Relaxed structures from a DFT study of one Au atom on free-standing monolayer h-BN with a six-atom hole (one ring) whose 6 rim atoms each carry one H

They can include metastable forms and reference structures, such as a clean host or a free molecule. Learned potentials proposed many of the starting structures, and made any amorphous part.

A slab (AuB33H6N33, net moment 1 μB), relaxed in r2SCAN+rVV10:
73
Lattice="14.9964 0 0 -7.4982 12.9873 0 0 0 14" pbc="T T F"
N 11.239 0.747 6.019
H 13.5 0.881 6.009
B 12.464 1.479 6.038
N -4.935 11.531 6.046
N 4.933 11.529 5.97
N 2.485 11.562 6.046
H -5.792 12.054 6.049
H 5.791 12.051 5.953
B 3.731 12.282 6.007
N 3.756 0.747 6.071
N 6.252 0.743 6.075
N 8.743 0.743 6.058
H 1.495 0.88 6.084
B 2.531 1.479 6.091
B 5.008 1.467 6.082
B 7.498 1.465 6.074
B 9.988 1.466 6.052
N 2.507 2.904 6.116
N 5.002 2.908 6.096
N 7.498 2.908 6.088
N 9.993 2.908 6.076
N 12.487 2.904 6.086
N -0.001 2.967 6.15
B -1.252 3.633 6.118
B 1.25 3.633 6.131
B 3.755 3.631 6.11
B 6.251 3.629 6.1
B 8.745 3.629 6.093
B 11.24 3.631 6.091
N -1.254 5.076 6.114
N 1.253 5.076 6.12
N 3.751 5.071 6.114
N 6.249 5.071 6.115
N 8.746 5.071 6.114
N 11.244 5.071 6.108
B -2.501 5.793 6.112
B -0.001 5.792 6.117
B 2.499 5.793 6.115
B 4.998 5.791 6.115
B 7.497 5.79 6.128
B 9.996 5.791 6.116
N -2.499 7.233 6.115
N -0.001 7.234 6.109
N 2.497 7.233 6.109
N 4.996 7.232 6.115
N 9.998 7.232 6.127
B 6.244 7.947 6.143
B -3.746 7.953 6.123
B -1.249 7.955 6.107
B 1.247 7.955 6.101
B 3.744 7.952 6.108
N -3.742 9.391 6.117
N -1.248 9.396 6.094
N 1.246 9.396 6.083
N 3.74 9.391 6.088
B -4.986 10.116 6.125
B -2.494 10.118 6.095
B -0.001 10.119 6.083
B 2.492 10.118 6.069
B 4.984 10.115 6.079
N -2.487 11.562 6.079
N -0.001 11.562 6.074
B -3.732 12.282 6.064
B -1.245 12.285 6.076
B 1.243 12.285 6.059
H -0.001 1.962 6.169
N 7.497 7.234 6.153
B 8.75 7.948 6.156
N 6.243 9.393 6.168
N 8.75 9.393 6.194
H 7.496 11.333 6.182
B 7.495 10.067 6.299
Au 7.464 11.574 8.047

A slab (AuB33H6N33, net moment 1 μB), relaxed in r2SCAN+rVV10:
73
Lattice="14.9964 0 0 -7.4982 12.9873 0 0 0 14" pbc="T T F"
H 1.494 0.865 6.048
H 0.027 1.955 5.999
N 2.508 2.889 6.049
N 0.003 2.959 6.008
B 1.256 3.624 6.038
N 6.25 9.37 6.033
B 4.987 10.087 6.021
H 7.496 11.26 6.027
N 4.936 11.504 5.985
H 5.817 11.986 5.97
N 3.752 0.729 6.104
N 6.251 0.723 6.113
N 8.745 0.721 6.118
B 5.006 1.446 6.103
B 7.498 1.443 6.116
B 9.988 1.444 6.143
B 2.53 1.463 6.067
N 5.003 2.888 6.09
N 7.5 2.886 6.116
N 9.997 2.886 6.15
B -1.247 3.621 6.101
B 3.757 3.613 6.071
B 6.252 3.608 6.099
B 8.747 3.608 6.128
B 11.242 3.614 6.147
N 6.25 5.049 6.09
N 8.748 5.048 6.115
N -1.252 5.061 6.104
N 1.255 5.063 6.067
N 3.752 5.053 6.071
N 11.246 5.053 6.122
B -2.501 5.777 6.117
B 0.001 5.778 6.086
B 2.502 5.777 6.072
B 5.001 5.77 6.076
B 7.499 5.768 6.097
B 9.997 5.771 6.116
N -2.5 7.216 6.115
N -0.001 7.218 6.093
N 2.498 7.215 6.077
N 4.998 7.21 6.065
N 7.498 7.21 6.084
N 9.997 7.212 6.111
B -3.749 7.935 6.115
B -1.25 7.938 6.108
B 1.248 7.937 6.086
B 3.746 7.931 6.066
B 6.247 7.926 6.061
B 8.748 7.928 6.097
N -3.746 9.373 6.118
N -1.25 9.379 6.113
N 1.246 9.378 6.089
N 3.741 9.368 6.056
N 8.742 9.372 6.095
B -4.994 10.096 6.122
B -2.499 10.1 6.12
B -0.002 10.1 6.106
B 2.494 10.096 6.077
B 7.496 10.064 6.051
N -4.946 11.513 6.148
N -2.493 11.544 6.12
N -0.002 11.543 6.113
N 2.488 11.54 6.095
B -3.743 12.263 6.126
B -1.248 12.265 6.116
B 1.244 12.263 6.112
B 3.738 12.256 6.087
N 11.24 0.72 6.168
H 13.547 0.836 6.163
N 12.494 2.891 6.176
H -5.816 12.015 6.166
B 12.451 1.468 6.287
Au 13.759 0.702 8.03

A slab (AuB33H6N33, net moment 1 μB), relaxed in r2SCAN+rVV10:
73
Lattice="14.9964 0 0 -7.4982 12.9873 0 0 0 14" pbc="T T F"
H 5.796 12.026 5.75
N 11.219 0.742 5.823
H 13.48 0.872 5.798
B 9.965 1.46 5.849
B 12.446 1.473 5.831
N 7.478 7.219 5.849
B 6.228 7.932 5.844
N 6.233 9.377 5.817
B 7.48 10.075 5.826
H 7.476 11.271 5.793
N 3.733 0.738 5.938
N 6.23 0.733 5.902
N 8.723 0.734 5.87
B 4.985 1.456 5.918
B 7.475 1.455 5.886
H -0.02 1.956 5.94
N 2.486 2.896 5.935
N 4.981 2.898 5.91
N 7.477 2.897 5.879
N 9.972 2.899 5.853
N 12.468 2.896 5.857
N -0.021 2.96 5.919
B -1.271 3.627 5.886
B 1.23 3.627 5.922
B 3.735 3.621 5.915
B 6.229 3.618 5.889
B 8.724 3.62 5.866
B 11.22 3.623 5.859
N -1.274 5.069 5.88
N 1.233 5.069 5.902
N 3.731 5.062 5.898
N 6.228 5.059 5.876
N 8.726 5.06 5.864
N 11.224 5.062 5.866
B -2.521 5.785 5.873
B -0.02 5.785 5.891
B 2.48 5.784 5.896
B 4.979 5.779 5.88
B 7.478 5.778 5.864
B 9.976 5.782 5.865
N -2.519 7.226 5.875
N -0.02 7.228 5.887
N 2.479 7.225 5.884
N 4.978 7.22 5.864
N 9.977 7.222 5.865
B -3.767 7.944 5.873
B -1.269 7.947 5.884
B 1.229 7.947 5.887
B 3.727 7.939 5.873
B 8.729 7.938 5.857
N -3.764 9.382 5.882
N -1.268 9.389 5.889
N 1.229 9.39 5.885
N 3.725 9.381 5.867
N 8.724 9.382 5.855
B -5.011 10.106 5.887
B -2.517 10.11 5.894
B -0.021 10.111 5.89
B 2.476 10.109 5.88
B 4.975 10.084 5.872
N -4.964 11.522 5.923
N 4.933 11.528 5.897
N -2.511 11.553 5.906
N -0.021 11.554 5.889
N 2.469 11.555 5.871
H -5.833 12.024 5.945
B -3.761 12.272 5.926
B -1.268 12.276 5.901
B 1.222 12.278 5.879
B 3.703 12.287 5.876
H 1.474 0.873 5.978
B 2.509 1.47 5.953
Au 5.043 11.594 8.25

A slab (AuB33H6N33, net moment 1 μB), relaxed in r2SCAN+rVV10:
73
Lattice="14.9964 0 0 -7.4982 12.9873 0 0 0 14" pbc="T T F"
N 3.755 0.747 6.015
N 6.251 0.743 6.043
N 8.742 0.743 6.047
N 11.238 0.747 6.028
H 1.495 0.88 6.01
H 13.499 0.88 6.029
B 2.531 1.478 6.031
B 5.006 1.466 6.039
B 9.987 1.466 6.047
B 12.463 1.478 6.044
N -4.936 11.529 5.978
N 4.933 11.53 5.999
N -2.488 11.562 6.038
N 2.485 11.562 6.048
H -5.794 12.051 5.966
H 5.791 12.052 5.991
B -3.734 12.282 6.007
B -1.246 12.285 6.045
B 1.243 12.285 6.05
B 3.73 12.282 6.022
B 7.497 1.465 6.052
H -0.001 1.962 6.127
N 2.507 2.904 6.067
N 5.002 2.908 6.06
N 7.497 2.908 6.066
N 9.992 2.908 6.065
N 12.487 2.904 6.075
N -0.001 2.966 6.11
B -1.252 3.633 6.093
B 1.25 3.633 6.09
B 3.755 3.631 6.072
B 6.25 3.629 6.073
B 8.744 3.629 6.075
B 11.239 3.631 6.076
N -1.255 5.076 6.089
N 1.252 5.076 6.088
N 3.75 5.071 6.086
N 6.248 5.071 6.094
N 8.745 5.071 6.094
N 11.243 5.071 6.087
B -2.502 5.793 6.089
B -0.001 5.792 6.09
B 2.499 5.793 6.089
B 4.998 5.791 6.095
B 7.497 5.79 6.109
B 9.996 5.791 6.094
N -2.5 7.233 6.09
N -0.001 7.234 6.086
N 2.497 7.233 6.092
N 4.996 7.232 6.104
N 7.497 7.234 6.136
N 9.998 7.232 6.101
B 6.244 7.948 6.135
B 8.75 7.948 6.131
B -3.746 7.952 6.094
B -1.25 7.955 6.082
B 1.247 7.955 6.083
B 3.744 7.952 6.099
N -3.742 9.391 6.081
N -1.248 9.396 6.067
N 1.245 9.396 6.07
N 3.74 9.391 6.089
B -4.986 10.115 6.079
B -2.495 10.118 6.059
B -0.001 10.119 6.063
B 2.492 10.118 6.067
B 4.984 10.115 6.091
N -0.002 11.562 6.054
N 6.243 9.393 6.17
N 8.751 9.393 6.163
H 7.498 11.335 6.173
B 7.497 10.067 6.287
Au 7.506 11.573 8.034

A slab (AuB33H6N33, net moment 1 μB), relaxed in r2SCAN+rVV10:
73
Lattice="14.9964 0 0 -7.4982 12.9873 0 0 0 14" pbc="T T F"
Au 1.227 0.7 5.968
B 2.527 1.441 7.722
N 3.738 0.692 7.84
H 1.432 0.808 7.837
N 2.484 2.863 7.846
N 6.233 0.692 7.907
N 8.727 0.694 7.924
N 11.226 0.7 7.938
B 4.99 1.415 7.877
B 7.48 1.415 7.917
B 9.972 1.418 7.936
N 4.981 2.857 7.876
N 7.479 2.857 7.918
N 9.975 2.859 7.949
B 1.229 3.593 7.927
B 3.737 3.586 7.88
B 6.231 3.579 7.903
B 8.726 3.579 7.936
N 1.234 5.032 7.928
N 3.733 5.024 7.91
N 6.23 5.02 7.917
N 8.728 5.02 7.943
B -0.019 5.749 7.949
B 2.482 5.748 7.916
B 4.982 5.743 7.916
B 7.479 5.739 7.934
N -0.017 7.19 7.942
N 2.482 7.188 7.921
N 4.981 7.183 7.921
N 7.48 7.181 7.942
B -1.266 7.908 7.946
B 1.232 7.909 7.928
B 3.73 7.906 7.919
B 6.23 7.899 7.929
N -1.264 9.349 7.939
N 3.728 9.344 7.917
N 6.236 9.343 7.927
N 1.232 9.351 7.924
B -2.513 10.068 7.942
B -0.016 10.071 7.927
B 2.481 10.072 7.918
B 4.976 10.067 7.91
N -2.507 11.512 7.92
N -0.017 11.515 7.92
N 2.474 11.515 7.92
N 4.928 11.484 7.892
H 5.798 11.987 7.874
B -3.756 12.227 7.916
B -1.263 12.235 7.912
B 1.23 12.237 7.921
B 3.724 12.234 7.915
H 13.484 0.836 7.99
B 12.448 1.434 7.972
H -0.044 1.926 8.032
N -0.021 2.93 8.023
N 12.47 2.86 7.989
B -1.273 3.595 7.996
B 11.221 3.584 7.967
N -1.273 5.034 7.968
N 11.226 5.024 7.964
B -2.521 5.748 7.962
B 9.977 5.742 7.955
N -2.517 7.186 7.954
N 9.98 7.182 7.959
B -3.765 7.902 7.957
B 8.731 7.897 7.957
N -3.759 9.34 7.958
N 8.728 9.341 7.973
B 7.482 10.035 7.955
B -5.006 10.059 7.981
H 7.483 11.232 7.964
N -4.956 11.476 8.003
H -5.837 11.957 8.008

A slab (B33H6N33), relaxed in r2SCAN+rVV10:
72
Lattice="14.9964 0 0 -7.4982 12.9873 0 0 0 14" pbc="T T F"
N 3.753 0.748 7.016
N 6.251 0.743 7.009
N 8.744 0.743 6.999
N 11.242 0.748 6.986
H 1.494 0.883 7.012
H 13.5 0.883 6.961
B 2.53 1.481 7.008
B 5.006 1.466 7.009
B 7.497 1.464 7.003
B 9.989 1.466 6.992
B 12.465 1.481 6.973
H -0.001 1.966 6.966
N 2.507 2.907 6.996
N 5.002 2.908 7.004
N 7.497 2.907 7
N 9.993 2.908 6.989
N 12.488 2.907 6.974
N -0.001 2.971 6.97
B -1.252 3.637 6.974
B 1.25 3.637 6.984
B 3.755 3.632 6.999
B 6.25 3.629 7.002
B 8.745 3.629 6.996
B 11.239 3.632 6.984
N -1.254 5.079 6.982
N 1.253 5.079 6.989
N 3.751 5.072 6.998
N 6.249 5.07 7.002
N 8.746 5.07 6.998
N 11.244 5.072 6.989
B -2.502 5.795 6.989
B -0.001 5.795 6.989
B 2.5 5.795 6.996
B 4.999 5.791 7.002
B 7.497 5.789 7.003
B 9.996 5.791 6.997
N -2.5 7.235 6.998
N -0.001 7.237 6.996
N 2.498 7.235 7.001
N 4.998 7.232 7.006
N 7.497 7.231 7.01
N 9.997 7.232 7.006
B 6.247 7.948 7.011
B 8.748 7.948 7.013
B -3.748 7.954 7.007
B -1.25 7.957 7
B 1.248 7.957 7.001
B 3.746 7.954 7.005
N -3.745 9.392 7.016
N -1.249 9.398 7.007
N 1.247 9.398 7.005
N 3.743 9.392 7.008
N 6.251 9.392 7.017
N 8.744 9.392 7.024
B -4.992 10.115 7.026
B -2.497 10.119 7.014
B -0.001 10.12 7.006
B 2.496 10.119 7.005
B 4.99 10.115 7.01
B 7.497 10.085 7.027
H 7.497 11.28 7.038
N -4.944 11.532 7.034
N 4.942 11.532 7.004
N -2.491 11.563 7.017
N -0.001 11.564 7.007
N 2.489 11.563 7.001
H -5.813 12.034 7.039
H 5.812 12.034 7.003
B -3.741 12.282 7.023
B -1.247 12.285 7.011
B 1.245 12.285 7.002
B 3.739 12.282 6.996
